Relaxed structures from a DFT study of these cases:
- cleavage on the (112) plane of MoSi2 (I4/mmm); C11b structure
- the (112) surface of MoSi2 (I4/mmm); C11b structure, cut between atomic planes 0.67 Å apart, with Si outermost on both sides

They can include metastable forms, forms that only their symmetry keeps from distorting, and reference structures, such as a clean host or a free molecule. Many lattices were held, and may come from another functional. Learned potentials proposed many of the starting structures, and made any amorphous part.

A slab (8 Mo and 16 Si atoms), relaxed in r2SCAN with the first 6 atoms held:
24
Lattice="4.5172 0 0 0 4.5284 0 0 0 27.5" pbc="T T F"
Si 2.227 0 12.128
Si 3.381 2.264 12.796
Mo 4.495 0 13.441
Si 1.092 2.264 14.087
Si 2.246 0 14.755
Mo 3.36 2.264 15.401
Si 1.037 2.264 6.489
Si 2.222 0 6.946
Mo 3.333 2.264 7.602
Si 4.511 0 8.025
Si 1.088 2.264 8.945
Mo 2.238 0 9.529
Si 3.356 2.264 10.156
Si 4.511 0 10.799
Mo 1.106 2.264 11.495
Si 4.492 0 16.039
Si 1.117 2.264 16.73
Mo 2.243 0 17.357
Si 3.358 2.264 18.021
Si 4.496 0 18.667
Mo 1.105 2.264 19.291
Si 2.212 0 20.034
Si 3.448 2.264 20.573
Mo 4.488 0 21.112

A slab (8 Mo and 16 Si atoms), relaxed in r2SCAN with the first 6 atoms held:
24
Lattice="4.5172 0 0 0 4.5284 0 0 0 27.5" pbc="T T F"
Si 2.227 0 12.128
Si 3.381 2.264 12.796
Mo 4.495 0 13.441
Si 1.092 2.264 14.087
Si 2.246 0 14.755
Mo 3.36 2.264 15.401
Si 1.008 2.58 6.495
Si 2.259 0.066 6.94
Mo 3.33 2.265 7.603
Si 0 0.022 8.046
Si 1.09 2.254 8.937
Mo 2.241 0.001 9.532
Si 3.357 2.263 10.155
Si 4.514 4.524 10.797
Mo 1.107 2.266 11.496
Si 4.485 0 15.98
Si 1.08 2.265 16.752
Mo 2.247 0 17.351
Si 3.263 2.265 18.142
Si 0.097 0.001 18.414
Mo 0.97 2.265 19.34
Mo 3.085 0.001 20.291
Si 3.322 2.266 21.046
Si 0.828 4.526 20.979

A slab (8 Mo and 16 Si atoms), relaxed in r2SCAN with the first 6 atoms held:
24
Lattice="4.5172 0 0 0 4.5284 0 0 0 27.5" pbc="T T F"
Si 3.381 2.264 12.128
Mo 4.495 0 12.773
Si 1.092 2.264 13.418
Si 2.246 0 14.087
Mo 3.36 2.264 14.732
Si 4.474 0 15.378
Si 2.637 0 6.196
Mo 3.315 2.264 6.978
Si 4.496 0 7.629
Si 1.104 2.264 8.111
Mo 2.239 0 8.878
Si 3.354 2.264 9.495
Si 4.496 0 10.168
Mo 1.108 2.264 10.816
Si 2.227 0 11.457
Si 1.111 2.264 16.049
Mo 2.23 0 16.69
Si 3.36 2.264 17.338
Si 4.502 0 18.01
Mo 1.099 2.264 18.628
Si 2.234 0 19.394
Si 3.36 2.264 19.877
Mo 0.023 0 20.527
Si 0.702 2.264 21.309
